Relaxed crystal structures

Ba8Cu4(AsO4)7(PO4) (Pm), relaxed in r2SCAN+U:
{"group": "Pm", "cell": {"a": 12.389, "b": 10.611, "c": 7.065, "beta": 106.78}, "sites": [["Ba", "1a", 0.3285, 0, 0.2882], ["Ba", "1b", 0.3266, 0.5, 0.283], ["Ba", "1a", 0.6716, 0, 0.7198], ["Ba", "1b", 0.6739, 0.5, 0.7153], ["Ba", "2c", 0.8274, 0.2505, 0.2838], ["Ba", "2c", 0.1768, 0.2458, 0.7175], ["Cu", "1a", 0.0008, 0, -0.0003], ["Cu", "1b", 0.0008, 0.5, -0.0006], ["Cu", "2c", 0.4997, 0.2471, -0.0049], ["P", "1a", 0.3686, 0, 0.7989], ["As", "1b", 0.3663, 0.5, 0.797], ["As", "1a", 0.6347, 0, 0.2051], ["As", "1b", 0.6325, 0.5, 0.199], ["As", "2c", 0.8674, 0.2495, 0.7977], ["As", "2c", 0.1346, 0.2494, 0.2019], ["O", "1a", 0.2473, 0, 0.6598], ["O", "1b", 0.2335, 0.5, 0.6456], ["O", "1a", 0.7672, 0, 0.3576], ["O", "1b", 0.7657, 0.5, 0.3502], ["O", "2c", 0.7345, 0.2497, 0.6459], ["O", "2c", 0.2678, 0.2491, 0.3531], ["O", "1a", 0.4533, 0, 0.6804], ["O", "1b", 0.4571, 0.5, 0.6637], ["O", "1a", 0.5433, 0, 0.3378], ["O", "1b", 0.5426, 0.5, 0.3341], ["O", "2c", 0.9586, 0.249, 0.665], ["O", "2c", 0.0445, 0.2476, 0.3365], ["O", "2c", 0.1232, 0.1217, 0.0495], ["O", "2c", 0.1227, 0.3777, 0.0509], ["O", "2c", 0.8788, 0.122, 0.9504], ["O", "2c", 0.8791, 0.3777, 0.9493], ["O", "2c", 0.6239, 0.1281, 0.0538], ["O", "2c", 0.6205, 0.3718, 0.0473], ["O", "2c", 0.3814, 0.1185, 0.9359], ["O", "2c", 0.3781, 0.3706, 0.9474]]}

KBa7Cu4(AsO4)7(SO4) (Pm), relaxed in r2SCAN+U:
{"group": "Pm", "cell": {"a": 12.426, "b": 10.592, "c": 7.066, "beta": 106.82}, "sites": [["K", "1a", 0.3253, 0, 0.2807], ["Ba", "1b", 0.325, 0.5, 0.2851], ["Ba", "1a", 0.6731, 0, 0.7142], ["Ba", "1b", 0.6745, 0.5, 0.7154], ["Ba", "2c", 0.8282, 0.2489, 0.2809], ["Ba", "2c", 0.1726, 0.252, 0.7152], ["Cu", "1a", 0.0032, 0, -0.0018], ["Cu", "1b", 0.0006, 0.5, 0.001], ["Cu", "2c", 0.5029, 0.2486, 0.9961], ["S", "1a", 0.3675, 0, 0.7965], ["As", "1b", 0.3684, 0.5, 0.8011], ["As", "1a", 0.6327, 0, 0.2033], ["As", "1b", 0.6339, 0.5, 0.2025], ["As", "2c", 0.867, 0.2502, 0.7963], ["As", "2c", 0.1354, 0.2476, 0.2025], ["O", "1a", 0.2502, 0, 0.6682], ["O", "1b", 0.2346, 0.5, 0.6554], ["O", "1a", 0.7661, 0, 0.3527], ["O", "1b", 0.7664, 0.5, 0.3539], ["O", "2c", 0.734, 0.2495, 0.6456], ["O", "2c", 0.2655, 0.2549, 0.3601], ["O", "1a", 0.4482, 0, 0.6827], ["O", "1b", 0.4576, 0.5, 0.6656], ["O", "1a", 0.5423, 0, 0.3354], ["O", "1b", 0.5427, 0.5, 0.3341], ["O", "2c", 0.9567, 0.2528, 0.6613], ["O", "2c", 0.0432, 0.2426, 0.3337], ["O", "2c", 0.1232, 0.1236, 0.0434], ["O", "2c", 0.1216, 0.3776, 0.0516], ["O", "2c", 0.8794, 0.1211, 0.9458], ["O", "2c", 0.8782, 0.3778, 0.9494], ["O", "2c", 0.6225, 0.1271, 0.048], ["O", "2c", 0.6227, 0.3721, 0.0495], ["O", "2c", 0.3813, 0.1153, 0.9256], ["O", "2c", 0.381, 0.3691, 0.9498]]}

Ba8Cu4(NO4)(AsO4)7 (Pm), relaxed in r2SCAN+U:
{"group": "Pm", "cell": {"a": 12.371, "b": 10.547, "c": 7.033, "beta": 106.52}, "sites": [["Ba", "1a", 0.3305, 0, 0.293], ["Ba", "1b", 0.3276, 0.5, 0.2855], ["Ba", "1a", 0.6726, 0, 0.7355], ["Ba", "1b", 0.6743, 0.5, 0.7149], ["Ba", "2c", 0.8287, 0.2515, 0.2899], ["Ba", "2c", 0.1818, 0.2417, 0.7237], ["Cu", "1a", 0.0018, 0, 0.005], ["Cu", "1b", 0.0022, 0.5, 0.0035], ["Cu", "2c", 0.4997, 0.2415, 0.9907], ["N", "1a", 0.373, 0, 0.8078], ["As", "1b", 0.3671, 0.5, 0.7991], ["As", "1a", 0.6364, 0, 0.2195], ["As", "1b", 0.6315, 0.5, 0.1953], ["As", "2c", 0.869, 0.249, 0.8027], ["As", "2c", 0.1361, 0.2488, 0.2064], ["O", "1a", 0.2671, 0, 0.6812], ["O", "1b", 0.2343, 0.5, 0.6487], ["O", "1a", 0.7689, 0, 0.371], ["O", "1b", 0.7646, 0.5, 0.3481], ["O", "2c", 0.7362, 0.249, 0.6507], ["O", "2c", 0.2695, 0.2482, 0.3567], ["O", "1a", 0.4507, 0, 0.715], ["O", "1b", 0.4578, 0.5, 0.6644], ["O", "1a", 0.5452, 0, 0.3544], ["O", "1b", 0.5424, 0.5, 0.3332], ["O", "2c", 0.9611, 0.2474, 0.6708], ["O", "2c", 0.0466, 0.2445, 0.3432], ["O", "2c", 0.1248, 0.121, 0.0527], ["O", "2c", 0.1243, 0.3778, 0.0555], ["O", "2c", 0.8794, 0.1216, 0.9573], ["O", "2c", 0.8803, 0.3779, 0.9545], ["O", "2c", 0.6267, 0.128, 0.0669], ["O", "2c", 0.6198, 0.371, 0.0436], ["O", "2c", 0.3804, 0.1099, 0.9363], ["O", "2c", 0.379, 0.3682, 0.9482]]}

NaBa8Cu3(AsO4)7(SO4) (P1), relaxed in r2SCAN+U:
{"group": "P1", "cell": {"a": 12.437, "b": 10.748, "c": 7.039, "alpha": 90.07, "beta": 106.42, "gamma": 90.13}, "sites": [["Ba", "1a", 0.326, 0.003, 0.283], ["Ba", "1a", 0.3309, 0.5029, 0.2916], ["Ba", "1a", 0.6792, 0.0028, 0.7309], ["Ba", "1a", 0.6762, 0.5015, 0.7282], ["Ba", "1a", 0.8271, 0.2528, 0.2888], ["Ba", "1a", 0.8289, 0.7529, 0.2959], ["Ba", "1a", 0.1745, 0.2617, 0.7213], ["Ba", "1a", 0.1714, 0.7463, 0.7189], ["Cu", "1a", 0.0037, 0.0028, 0.0033], ["Cu", "1a", 0.0026, 0.5029, 0.0097], ["Cu", "1a", 0.5048, 0.751, 1.0056], ["Na", "1a", 0.5035, 0.2542, 1.0068], ["S", "1a", 0.3606, 0.9973, 0.7958], ["As", "1a", 0.3628, 0.506, 0.8037], ["As", "1a", 0.6395, 0.9998, 0.2165], ["As", "1a", 0.6438, 0.5043, 0.2172], ["As", "1a", 0.8708, 0.2535, 0.805], ["As", "1a", 0.8682, 0.7521, 0.8119], ["As", "1a", 0.1355, 0.2512, 0.2069], ["As", "1a", 0.137, 0.7542, 0.2046], ["O", "1a", 0.2485, 0.9895, 0.6487], ["O", "1a", 0.234, 0.5141, 0.6373], ["O", "1a", 0.7656, 0.989, 0.3876], ["O", "1a", 0.7711, 0.5159, 0.3854], ["O", "1a", 0.7387, 0.2515, 0.655], ["O", "1a", 0.7346, 0.7531, 0.6692], ["O", "1a", 0.2677, 0.2487, 0.3592], ["O", "1a", 0.2704, 0.7572, 0.3504], ["O", "1a", 0.4474, 1.0055, 0.6918], ["O", "1a", 0.4583, 0.4951, 0.6791], ["O", "1a", 0.5403, 1.0095, 0.3361], ["O", "1a", 0.5462, 0.4934, 0.3384], ["O", "1a", 0.9611, 0.256, 0.67], ["O", "1a", 0.9573, 0.7515, 0.6742], ["O", "1a", 0.0457, 0.2467, 0.3423], ["O", "1a", 0.0479, 0.7572, 0.3418], ["O", "1a", 0.1253, 0.1256, 0.0518], ["O", "1a", 0.125, 0.8807, 0.051], ["O", "1a", 0.1236, 0.3806, 0.0613], ["O", "1a", 0.124, 0.6254, 0.0564], ["O", "1a", 0.8838, 0.1247, 0.9533], ["O", "1a", 0.8829, 0.881, 0.9615], ["O", "1a", 0.8832, 0.3797, 0.9584], ["O", "1a", 0.8826, 0.6253, 0.9643], ["O", "1a", 0.6444, 0.1195, 0.066], ["O", "1a", 0.6223, 0.8719, 0.0635], ["O", "1a", 0.648, 0.3846, 0.0661], ["O", "1a", 0.626, 0.6335, 0.067], ["O", "1a", 0.3624, 0.1065, 0.9248], ["O", "1a", 0.3767, 0.883, 0.924], ["O", "1a", 0.3589, 0.3851, 0.9536], ["O", "1a", 0.3794, 0.6384, 0.9482]]}

KBa7Cu4(AsO4)7(SO4) (Pm), relaxed in HSE06:
{"group": "Pm", "cell": {"a": 12.437, "b": 10.589, "c": 7.124, "beta": 106.84}, "sites": [["K", "1a", 0.328, 0, 0.2817], ["Ba", "1b", 0.3269, 0.5, 0.2857], ["Ba", "1a", 0.6726, 0, 0.7146], ["Ba", "1b", 0.6729, 0.5, 0.7145], ["Ba", "2c", 0.8302, 0.249, 0.2808], ["Ba", "2c", 0.1708, 0.2529, 0.7143], ["Cu", "1a", 0.0035, 0, -0.0018], ["Cu", "1b", 0.0004, 0.5, 0.0001], ["Cu", "2c", 0.5035, 0.2488, 0.9966], ["S", "1a", 0.3678, 0, 0.7962], ["As", "1b", 0.3683, 0.5, 0.8004], ["As", "1a", 0.6346, 0, 0.2047], ["As", "1b", 0.6348, 0.5, 0.2035], ["As", "2c", 0.8666, 0.2502, 0.795], ["As", "2c", 0.1358, 0.2484, 0.2029], ["O", "1a", 0.2509, 0, 0.6705], ["O", "1b", 0.2345, 0.5, 0.6584], ["O", "1a", 0.7681, 0, 0.3491], ["O", "1b", 0.7669, 0.5, 0.3523], ["O", "2c", 0.7339, 0.2492, 0.6475], ["O", "2c", 0.2654, 0.2566, 0.3578], ["O", "1a", 0.4475, 0, 0.6825], ["O", "1b", 0.4562, 0.5, 0.6644], ["O", "1a", 0.5463, 0, 0.3389], ["O", "1b", 0.5444, 0.5, 0.3349], ["O", "2c", 0.9554, 0.2528, 0.6599], ["O", "2c", 0.0446, 0.2436, 0.3344], ["O", "2c", 0.1227, 0.1245, 0.0463], ["O", "2c", 0.1208, 0.3774, 0.053], ["O", "2c", 0.8802, 0.1215, 0.9428], ["O", "2c", 0.8786, 0.3774, 0.9459], ["O", "2c", 0.6224, 0.1269, 0.0513], ["O", "2c", 0.6227, 0.3726, 0.0523], ["O", "2c", 0.3823, 0.1149, 0.9233], ["O", "2c", 0.3819, 0.3695, 0.9469]]}

Ba7LaCu4(CO4)(AsO4)7 (Pm), relaxed in r2SCAN+U:
{"group": "Pm", "cell": {"a": 12.257, "b": 10.544, "c": 7.011, "beta": 106.85}, "sites": [["La", "1a", 0.3304, 0, 0.3422], ["Ba", "1b", 0.3309, 0.5, 0.284], ["Ba", "1a", 0.6695, 0, 0.7264], ["Ba", "1b", 0.6752, 0.5, 0.7166], ["Ba", "2c", 0.8271, 0.2498, 0.2911], ["Ba", "2c", 0.185, 0.2342, 0.7261], ["Cu", "1a", 0.0021, 0, 0.0074], ["Cu", "1b", 0.0064, 0.5, 0.0093], ["Cu", "2c", 0.4945, 0.2403, 0.9771], ["C", "1a", 0.3719, 0, 0.7824], ["As", "1b", 0.3634, 0.5, 0.7931], ["As", "1a", 0.6246, 0, 0.2097], ["As", "1b", 0.6326, 0.5, 0.1924], ["As", "2c", 0.8696, 0.2483, 0.8055], ["As", "2c", 0.1401, 0.2458, 0.2096], ["O", "1a", 0.262, 0, 0.636], ["O", "1b", 0.2311, 0.5, 0.6338], ["O", "1a", 0.7538, 0, 0.3796], ["O", "1b", 0.768, 0.5, 0.3446], ["O", "2c", 0.7354, 0.2503, 0.652], ["O", "2c", 0.2769, 0.235, 0.3571], ["O", "1a", 0.4508, 0, 0.6761], ["O", "1b", 0.4578, 0.5, 0.6639], ["O", "1a", 0.5246, 0, 0.3312], ["O", "1b", 0.545, 0.5, 0.3345], ["O", "2c", 0.9621, 0.2421, 0.6734], ["O", "2c", 0.05, 0.2431, 0.3459], ["O", "2c", 0.1292, 0.1172, 0.0582], ["O", "2c", 0.1301, 0.3766, 0.0636], ["O", "2c", 0.8792, 0.1218, 0.9625], ["O", "2c", 0.8836, 0.3777, 0.9574], ["O", "2c", 0.623, 0.1277, 0.061], ["O", "2c", 0.619, 0.3702, 0.0418], ["O", "2c", 0.3787, 0.109, 0.9021], ["O", "2c", 0.3751, 0.3697, 0.9448]]}

Ba8Cu4(BO4)(AsO4)6(ClO4) (Pm), relaxed in r2SCAN+U:
{"group": "Pm", "cell": {"a": 12.394, "b": 10.562, "c": 7.034, "beta": 106.63}, "sites": [["Ba", "1a", 0.3256, 0, 0.2528], ["Ba", "1b", 0.3285, 0.5, 0.2882], ["Ba", "1a", 0.6594, 0, 0.6757], ["Ba", "1b", 0.6744, 0.5, 0.7229], ["Ba", "2c", 0.8062, 0.2166, 0.2696], ["Ba", "2c", 0.156, 0.2698, 0.7002], ["Cu", "1a", -0.0035, 0, -0.0188], ["Cu", "1b", -0.0057, 0.5, -0.0022], ["Cu", "2c", 0.513, 0.2487, 0.0192], ["Cl", "1a", 0.3384, 0, 0.7612], ["As", "1b", 0.3718, 0.5, 0.8129], ["B", "1a", 0.6133, 0, 0.1894], ["As", "1b", 0.6428, 0.5, 0.2209], ["As", "2c", 0.8592, 0.2492, 0.7897], ["As", "2c", 0.1281, 0.2457, 0.1919], ["O", "1a", 0.228, 0, 0.6153], ["O", "1b", 0.2368, 0.5, 0.6632], ["O", "1a", 0.7255, 0, 0.3352], ["O", "1b", 0.7704, 0.5, 0.3842], ["O", "2c", 0.7254, 0.2493, 0.6447], ["O", "2c", 0.2606, 0.2452, 0.3475], ["O", "1a", 0.4242, 0, 0.6612], ["O", "1b", 0.4566, 0.5, 0.6685], ["O", "1a", 0.5233, 0, 0.2838], ["O", "1b", 0.5425, 0.5, 0.3364], ["O", "2c", 0.9475, 0.2465, 0.6502], ["O", "2c", 0.0364, 0.2368, 0.3235], ["O", "2c", 0.1195, 0.1233, 0.028], ["O", "2c", 0.1178, 0.3785, 0.0485], ["O", "2c", 0.8745, 0.1196, 0.9395], ["O", "2c", 0.8749, 0.3768, 0.9436], ["O", "2c", 0.6052, 0.1117, 0.0438], ["O", "2c", 0.6323, 0.3727, 0.0644], ["O", "2c", 0.3473, 0.1121, 0.8839], ["O", "2c", 0.3835, 0.3671, 0.958]]}

CsBa7Cu4(AsO4)7(SO4) (Pm), relaxed in r2SCAN+U:
{"group": "Pm", "cell": {"a": 12.541, "b": 10.629, "c": 7.138, "beta": 106.8}, "sites": [["Ba", "1a", 0.3253, 0, 0.2807], ["Ba", "1b", 0.3321, 0.5, 0.2857], ["Cs", "1a", 0.6743, 0, 0.713], ["Ba", "1b", 0.6807, 0.5, 0.7164], ["Ba", "2c", 0.8289, 0.2464, 0.2818], ["Ba", "2c", 0.1731, 0.2576, 0.7155], ["Cu", "1a", 0.0055, 0, -0.0057], ["Cu", "1b", 0.0064, 0.5, 0.0055], ["Cu", "2c", 0.5022, 0.2507, 0.9968], ["S", "1a", 0.3577, 0, 0.7977], ["As", "1b", 0.3718, 0.5, 0.7976], ["As", "1a", 0.6276, 0, 0.1957], ["As", "1b", 0.6359, 0.5, 0.1991], ["As", "2c", 0.8748, 0.253, 0.7981], ["As", "2c", 0.1376, 0.249, 0.2031], ["O", "1a", 0.2401, 0, 0.6743], ["O", "1b", 0.2397, 0.5, 0.6497], ["O", "1a", 0.7607, 0, 0.3364], ["O", "1b", 0.7682, 0.5, 0.3424], ["O", "2c", 0.7465, 0.2649, 0.6418], ["O", "2c", 0.2692, 0.2474, 0.3551], ["O", "1a", 0.4333, 0, 0.6772], ["O", "1b", 0.4605, 0.5, 0.6643], ["O", "1a", 0.5297, 0, 0.3106], ["O", "1b", 0.5466, 0.5, 0.3326], ["O", "2c", 0.965, 0.2526, 0.6654], ["O", "2c", 0.0487, 0.2474, 0.3368], ["O", "2c", 0.1283, 0.1223, 0.051], ["O", "2c", 0.1284, 0.3781, 0.0561], ["O", "2c", 0.8898, 0.1264, 0.9505], ["O", "2c", 0.8875, 0.3783, 0.955], ["O", "2c", 0.6174, 0.1313, 0.0532], ["O", "2c", 0.6222, 0.3726, 0.0467], ["O", "2c", 0.374, 0.1147, 0.9265], ["O", "2c", 0.3818, 0.3703, 0.9458]]}

Ba8Cu3(HAsO4)(AsO4)6(SO4) (P1), relaxed in r2SCAN+U:
{"group": "P1", "cell": {"a": 12.471, "b": 10.6, "c": 7.058, "alpha": 88.82, "beta": 106.2, "gamma": 90.02}, "sites": [["Ba", "1a", 0.326, 0.003, 0.281], ["Ba", "1a", 0.3366, 0.4969, 0.2973], ["Ba", "1a", 0.6782, 0.0062, 0.7237], ["Ba", "1a", 0.6752, 0.4987, 0.7336], ["Ba", "1a", 0.8395, 0.2579, 0.3111], ["Ba", "1a", 0.8302, 0.7506, 0.2892], ["Ba", "1a", 0.1843, 0.2597, 0.738], ["Ba", "1a", 0.1746, 0.742, 0.7153], ["Cu", "1a", 0.0042, 0.002, 0.0094], ["Cu", "1a", 0.0042, 0.5029, 0.0123], ["Cu", "1a", 0.5059, 0.749, 0.0015], ["H", "1a", 0.6086, 0.2191, 0.0679], ["S", "1a", 0.3639, 0.9939, 0.7948], ["As", "1a", 0.3685, 0.4986, 0.8134], ["As", "1a", 0.6344, 0.006, 0.2115], ["As", "1a", 0.6437, 0.4982, 0.2198], ["As", "1a", 0.8749, 0.2526, 0.8201], ["As", "1a", 0.869, 0.7531, 0.803], ["As", "1a", 0.1382, 0.2511, 0.2202], ["As", "1a", 0.1377, 0.7523, 0.2008], ["O", "1a", 0.2523, 0.9859, 0.648], ["O", "1a", 0.2401, 0.5092, 0.6452], ["O", "1a", 0.7637, 1.0065, 0.3659], ["O", "1a", 0.774, 0.5095, 0.3773], ["O", "1a", 0.7449, 0.251, 0.6639], ["O", "1a", 0.7363, 0.7565, 0.6579], ["O", "1a", 0.2702, 0.2463, 0.3678], ["O", "1a", 0.2695, 0.755, 0.3485], ["O", "1a", 0.4501, -0.0013, 0.6888], ["O", "1a", 0.4622, 0.4943, 0.6846], ["O", "1a", 0.5412, 0.0136, 0.3388], ["O", "1a", 0.5516, 0.5007, 0.3511], ["O", "1a", 0.9674, 0.2514, 0.6898], ["O", "1a", 0.9581, 0.7513, 0.666], ["O", "1a", 0.0507, 0.2504, 0.3598], ["O", "1a", 0.0474, 0.7553, 0.3357], ["O", "1a", 0.1262, 0.1232, 0.0709], ["O", "1a", 0.1247, 0.8799, 0.0424], ["O", "1a", 0.1248, 0.38, 0.067], ["O", "1a", 0.1254, 0.6237, 0.0548], ["O", "1a", 0.8846, 0.1246, 0.9758], ["O", "1a", 0.8812, 0.8825, 0.9491], ["O", "1a", 0.8843, 0.3805, 0.9669], ["O", "1a", 0.8826, 0.6257, 0.9607], ["O", "1a", 0.6285, 0.1305, 0.0416], ["O", "1a", 0.6222, 0.881, 0.06], ["O", "1a", 0.6444, 0.3707, 0.081], ["O", "1a", 0.6282, 0.6292, 0.063], ["O", "1a", 0.3659, 0.1021, 0.9216], ["O", "1a", 0.3797, 0.8764, 0.9256], ["O", "1a", 0.3629, 0.3794, 0.9686], ["O", "1a", 0.3837, 0.6341, 0.9518]]}

LiBa8Cu3(AsO4)7(SO4) (P1), relaxed in r2SCAN+U:
{"group": "P1", "cell": {"a": 12.381, "b": 10.678, "c": 7.045, "alpha": 90.04, "beta": 106.56, "gamma": 89.7}, "sites": [["Ba", "1a", 0.326, 0.003, 0.283], ["Ba", "1a", 0.3335, 0.5016, 0.2891], ["Ba", "1a", 0.6764, 0.0069, 0.7282], ["Ba", "1a", 0.6772, 0.5051, 0.7248], ["Ba", "1a", 0.8251, 0.2536, 0.2867], ["Ba", "1a", 0.8278, 0.7567, 0.2921], ["Ba", "1a", 0.1781, 0.2613, 0.7229], ["Ba", "1a", 0.174, 0.7451, 0.7184], ["Cu", "1a", 0.0033, 0.0042, 0.0033], ["Cu", "1a", 0.0033, 0.5041, 0.0068], ["Cu", "1a", 0.505, 0.7532, 1.0025], ["Li", "1a", 0.5137, 0.2645, 1.0069], ["S", "1a", 0.3621, 0.999, 0.7979], ["As", "1a", 0.3698, 0.5024, 0.8065], ["As", "1a", 0.6339, 1.0059, 0.2102], ["As", "1a", 0.6424, 0.5063, 0.211], ["As", "1a", 0.8707, 0.2547, 0.8031], ["As", "1a", 0.8687, 0.7551, 0.8072], ["As", "1a", 0.1361, 0.2528, 0.2074], ["As", "1a", 0.1373, 0.7541, 0.2046], ["O", "1a", 0.2477, 0.9947, 0.6548], ["O", "1a", 0.2368, 0.5069, 0.6504], ["O", "1a", 0.7643, 1, 0.3721], ["O", "1a", 0.773, 0.512, 0.372], ["O", "1a", 0.7379, 0.2543, 0.6522], ["O", "1a", 0.7353, 0.7572, 0.66], ["O", "1a", 0.2689, 0.2493, 0.36], ["O", "1a", 0.2706, 0.7557, 0.3541], ["O", "1a", 0.4467, 1.0004, 0.6883], ["O", "1a", 0.46, 0.5029, 0.6705], ["O", "1a", 0.5399, 1.0041, 0.3412], ["O", "1a", 0.5484, 0.5059, 0.3403], ["O", "1a", 0.9618, 0.254, 0.6695], ["O", "1a", 0.959, 0.7546, 0.6717], ["O", "1a", 0.0457, 0.2513, 0.342], ["O", "1a", 0.0472, 0.7568, 0.3401], ["O", "1a", 0.1255, 0.126, 0.0535], ["O", "1a", 0.1255, 0.8812, 0.051], ["O", "1a", 0.1256, 0.3813, 0.0583], ["O", "1a", 0.1255, 0.6255, 0.0553], ["O", "1a", 0.882, 0.1267, 0.9543], ["O", "1a", 0.8818, 0.8834, 0.9583], ["O", "1a", 0.883, 0.382, 0.9554], ["O", "1a", 0.8824, 0.6276, 0.9594], ["O", "1a", 0.6267, 0.1301, 0.0606], ["O", "1a", 0.6214, 0.8775, 0.0575], ["O", "1a", 0.6366, 0.3829, 0.06], ["O", "1a", 0.6283, 0.636, 0.0602], ["O", "1a", 0.3699, 0.1094, 0.927], ["O", "1a", 0.3762, 0.8833, 0.9261], ["O", "1a", 0.3782, 0.3763, 0.9543], ["O", "1a", 0.3824, 0.6351, 0.9518]]}

NaBa8Cu3(AsO4)7(SO4) (Pm), relaxed in r2SCAN+U:
{"group": "Pm", "cell": {"a": 12.461, "b": 10.723, "c": 7.03, "beta": 106.29}, "sites": [["Ba", "1a", 0.321, 0, 0.275], ["Ba", "1b", 0.3268, 0.5, 0.2815], ["Ba", "1a", 0.6782, 0, 0.7124], ["Ba", "1b", 0.6743, 0.5, 0.7024], ["Ba", "2c", 0.8277, 0.2485, 0.2722], ["Ba", "2c", 0.1686, 0.2558, 0.7091], ["Na", "1a", 0.0011, 0, 0.9906], ["Cu", "1b", -0.0007, 0.5, -0.0063], ["Cu", "2c", 0.5022, 0.2513, 0.9899], ["S", "1a", 0.3673, 0, 0.7913], ["As", "1b", 0.3678, 0.5, 0.7963], ["As", "1a", 0.6281, 0, 0.1963], ["As", "1b", 0.6342, 0.5, 0.1895], ["As", "2c", 0.8588, 0.2523, 0.7844], ["As", "2c", 0.1415, 0.2504, 0.1984], ["O", "1a", 0.2526, 0, 0.6559], ["O", "1b", 0.234, 0.5, 0.6555], ["O", "1a", 0.7584, 0, 0.35], ["O", "1b", 0.7667, 0.5, 0.3344], ["O", "2c", 0.7315, 0.2617, 0.6164], ["O", "2c", 0.2685, 0.2593, 0.3689], ["O", "1a", 0.4494, 0, 0.6781], ["O", "1b", 0.4561, 0.5, 0.6583], ["O", "1a", 0.535, 0, 0.3268], ["O", "1b", 0.543, 0.5, 0.3225], ["O", "2c", 0.9555, 0.2422, 0.6606], ["O", "2c", 0.0453, 0.2336, 0.3217], ["O", "2c", 0.1485, 0.1318, 0.045], ["O", "2c", 0.1231, 0.3812, 0.0529], ["O", "2c", 0.8551, 0.1307, 0.9333], ["O", "2c", 0.877, 0.3808, 0.9355], ["O", "2c", 0.6174, 0.1268, 0.0435], ["O", "2c", 0.6213, 0.3723, 0.0369], ["O", "2c", 0.3798, 0.1134, 0.921], ["O", "2c", 0.381, 0.3695, 0.9444]]}

KBa8Cu3(AsO4)7(SO4) (P1), relaxed in r2SCAN+U:
{"group": "P1", "cell": {"a": 12.416, "b": 10.82, "c": 7.038, "alpha": 90.47, "beta": 106.56, "gamma": 90.03}, "sites": [["Ba", "1a", 0.322, 0.998, 0.272], ["Ba", "1a", 0.3262, 0.5135, 0.2789], ["Ba", "1a", 0.6764, 1.0052, 0.7274], ["Ba", "1a", 0.6733, 0.5021, 0.7225], ["Ba", "1a", 0.8307, 0.2573, 0.2708], ["Ba", "1a", 0.8262, 0.7537, 0.2876], ["Ba", "1a", 0.1768, 0.2633, 0.7086], ["Ba", "1a", 0.1678, 0.7484, 0.7077], ["Cu", "1a", 0.0009, 0.0051, -0.0118], ["Cu", "1a", 0.0001, 0.5042, -0.0053], ["Cu", "1a", 0.5013, 0.7532, -0.004], ["K", "1a", 0.4982, 0.2545, 0.1699], ["S", "1a", 0.3573, 0.9974, 0.7849], ["As", "1a", 0.3598, 0.5109, 0.7907], ["As", "1a", 0.6411, -0.0009, 0.2135], ["As", "1a", 0.6436, 0.5072, 0.2104], ["As", "1a", 0.8694, 0.255, 0.7846], ["As", "1a", 0.8642, 0.7536, 0.8041], ["As", "1a", 0.1382, 0.2531, 0.188], ["As", "1a", 0.1322, 0.7563, 0.1922], ["O", "1a", 0.2455, 0.989, 0.6347], ["O", "1a", 0.2312, 0.5191, 0.6206], ["O", "1a", 0.7642, 0.9813, 0.3905], ["O", "1a", 0.7698, 0.5221, 0.3823], ["O", "1a", 0.7371, 0.2532, 0.633], ["O", "1a", 0.7294, 0.7539, 0.6661], ["O", "1a", 0.2733, 0.2506, 0.3307], ["O", "1a", 0.2664, 0.7592, 0.3375], ["O", "1a", 0.4447, 0.0042, 0.6821], ["O", "1a", 0.4554, 0.5059, 0.6656], ["O", "1a", 0.5386, 0.016, 0.3265], ["O", "1a", 0.5443, 0.49, 0.3282], ["O", "1a", 0.9612, 0.2578, 0.6527], ["O", "1a", 0.9531, 0.7525, 0.6657], ["O", "1a", 0.0515, 0.2484, 0.3296], ["O", "1a", 0.0444, 0.7595, 0.3314], ["O", "1a", 0.1238, 0.1267, 0.0332], ["O", "1a", 0.1213, 0.8822, 0.0407], ["O", "1a", 0.1224, 0.3827, 0.0451], ["O", "1a", 0.1202, 0.6277, 0.0442], ["O", "1a", 0.882, 0.1277, 0.9334], ["O", "1a", 0.8807, 0.8829, 0.9536], ["O", "1a", 0.8815, 0.3805, 0.9402], ["O", "1a", 0.8805, 0.627, 0.9553], ["O", "1a", 0.6519, 0.1188, 0.0701], ["O", "1a", 0.6191, 0.8735, 0.0558], ["O", "1a", 0.6504, 0.3877, 0.061], ["O", "1a", 0.6226, 0.6358, 0.0622], ["O", "1a", 0.3577, 0.1051, 0.9144], ["O", "1a", 0.3728, 0.8835, 0.9122], ["O", "1a", 0.3534, 0.3922, 0.9387], ["O", "1a", 0.3754, 0.6419, 0.939]]}
